Relaxed surfaces of WRh (Pmma)

Miller indices refer to the conventional cell with roughly a = 4.5 Å, b = 2.8 Å, c = 4.8 Å. A slab's termination, or an adsorbate's site, needn't be the most stable one. Unless it was free, the lattice is the bulk crystal's, which may come from another functional.

A (100) slab (4 Rh and 4 W atoms), relaxed in r2SCAN:
8
Lattice="2.7434 0 0 0 4.8134 0 0 0 21.3826" pbc="T T F"
Rh 1.372 1.562 7.372
W 0 3.996 7.517
W 0 0.825 9.506
Rh 1.372 3.252 9.614
Rh 1.372 1.561 11.768
W 0 3.989 11.877
W 0 0.818 13.866
Rh 1.372 3.251 14.01

A (100) slab with H2O added as an adsorbate (2 H, 1 O, 16 Rh and 16 W atoms), relaxed in r2SCAN with the first 16 atoms held:
35
Lattice="5.4868 4.8134 0 -5.4868 4.8134 0 0 0 21.3826" pbc="T T F"
Rh -1.372 1.562 6.122
Rh 1.372 1.562 6.122
Rh -1.372 6.375 6.122
Rh 1.372 6.375 6.122
W -2.743 3.996 6.267
W 0 3.996 6.267
W 2.743 3.996 6.267
W 0 8.809 6.267
W 0 0.825 8.256
W -2.743 5.638 8.256
W 0 5.638 8.256
W 2.743 5.638 8.256
Rh -1.372 3.252 8.364
Rh 1.372 3.252 8.364
Rh -1.372 8.066 8.364
Rh 1.372 8.066 8.364
Rh -1.373 1.556 10.51
Rh 1.379 1.552 10.52
Rh -1.377 6.366 10.52
Rh 1.371 6.367 10.509
W 0.002 3.98 10.612
W 2.744 3.979 10.618
W -0.003 8.792 10.61
W -2.745 3.996 10.66
W -0.007 0.804 12.601
W 0.012 5.619 12.605
W 2.741 5.613 12.621
Rh -1.366 3.214 12.749
Rh 1.365 3.263 12.749
W -2.74 5.675 12.675
Rh 1.362 8.031 12.746
Rh -1.366 8.078 12.754
O -2.738 5.535 14.974
H -3.257 4.732 15.143
H -3.287 6.28 15.261

A (100) slab with H2O added as an adsorbate (2 H, 1 O, 16 Rh and 16 W atoms), relaxed in r2SCAN with the first 16 atoms held:
35
Lattice="5.4868 4.8134 0 -5.4868 4.8134 0 0 0 21.3826" pbc="T T F"
Rh -1.372 1.562 6.122
Rh 1.372 1.562 6.122
Rh -1.372 6.375 6.122
Rh 1.372 6.375 6.122
W -2.743 3.996 6.267
W 0 3.996 6.267
W 2.743 3.996 6.267
W 0 8.809 6.267
W 0 0.825 8.256
W -2.743 5.638 8.256
W 0 5.638 8.256
W 2.743 5.638 8.256
Rh -1.372 3.252 8.364
Rh 1.372 3.252 8.364
Rh -1.372 8.066 8.364
Rh 1.372 8.066 8.364
Rh -1.371 1.554 10.515
Rh 1.372 1.564 10.524
Rh -1.372 6.367 10.515
Rh 1.372 6.372 10.506
W -2.746 3.983 10.623
W 0.011 3.978 10.627
W 2.733 3.978 10.627
W 0.002 8.796 10.623
W -0.011 0.794 12.615
W -2.733 5.608 12.615
W -0.013 5.638 12.6
W 2.756 5.638 12.6
Rh -1.378 3.248 12.753
Rh 1.372 3.206 12.813
Rh -1.366 8.062 12.753
Rh 1.372 8.054 12.768
O 1.372 3.093 15.178
H 0.602 3.646 15.368
H 2.142 3.646 15.368

A (100) slab with NH3 added as an adsorbate (3 H, 1 N, 16 Rh and 16 W atoms), relaxed in r2SCAN with the first 16 atoms held:
36
Lattice="5.4868 4.8134 0 -5.4868 4.8134 0 0 0 21.3826" pbc="T T F"
Rh -1.372 1.562 6.122
Rh 1.372 1.562 6.122
Rh -1.372 6.375 6.122
Rh 1.372 6.375 6.122
W -2.743 3.996 6.267
W 0 3.996 6.267
W 2.743 3.996 6.267
W 0 8.809 6.267
W 0 0.825 8.256
W -2.743 5.638 8.256
W 0 5.638 8.256
W 2.743 5.638 8.256
Rh -1.372 3.252 8.364
Rh 1.372 3.252 8.364
Rh -1.372 8.066 8.364
Rh 1.372 8.066 8.364
Rh -1.374 1.554 10.506
Rh 1.378 1.55 10.517
Rh -1.378 6.364 10.517
Rh 1.374 6.367 10.506
W 0.004 3.975 10.61
W 2.744 3.977 10.619
W -0.004 8.788 10.61
W -2.743 3.997 10.668
W -0.009 0.805 12.597
W 0.01 5.619 12.598
W 2.743 5.608 12.623
Rh -1.362 3.21 12.745
W -2.744 5.682 12.703
Rh 1.362 8.023 12.746
Rh 1.361 3.266 12.755
Rh -1.361 8.08 12.756
N -2.745 5.544 14.986
H -1.939 5.023 15.317
H -3.582 5.079 15.32
H -2.712 6.481 15.378

A (100) slab with NH3 added as an adsorbate (3 H, 1 N, 16 Rh and 16 W atoms), relaxed in r2SCAN with the first 16 atoms held:
36
Lattice="5.4868 4.8134 0 -5.4868 4.8134 0 0 0 21.3826" pbc="T T F"
Rh -1.372 1.562 6.122
Rh 1.372 1.562 6.122
Rh -1.372 6.375 6.122
Rh 1.372 6.375 6.122
W -2.743 3.996 6.267
W 0 3.996 6.267
W 2.743 3.996 6.267
W 0 8.809 6.267
W 0 0.825 8.256
W -2.743 5.638 8.256
W 0 5.638 8.256
W 2.743 5.638 8.256
Rh -1.372 3.252 8.364
Rh 1.372 3.252 8.364
Rh -1.372 8.066 8.364
Rh 1.372 8.066 8.364
Rh -1.372 1.554 10.516
Rh 1.372 1.571 10.526
Rh -1.371 6.367 10.516
Rh 1.372 6.372 10.505
W -2.75 3.984 10.621
W 0.012 3.975 10.626
W 2.731 3.975 10.626
W 0.007 8.798 10.621
W -0.012 0.794 12.616
W -2.731 5.608 12.616
W -0.014 5.635 12.597
W 2.757 5.635 12.597
Rh -1.384 3.253 12.756
Rh -1.359 8.066 12.756
Rh 1.372 8.061 12.773
Rh 1.372 3.179 12.862
N 1.372 3.209 15.078
H 0.545 3.692 15.412
H 2.198 3.692 15.412
H 1.372 2.271 15.46
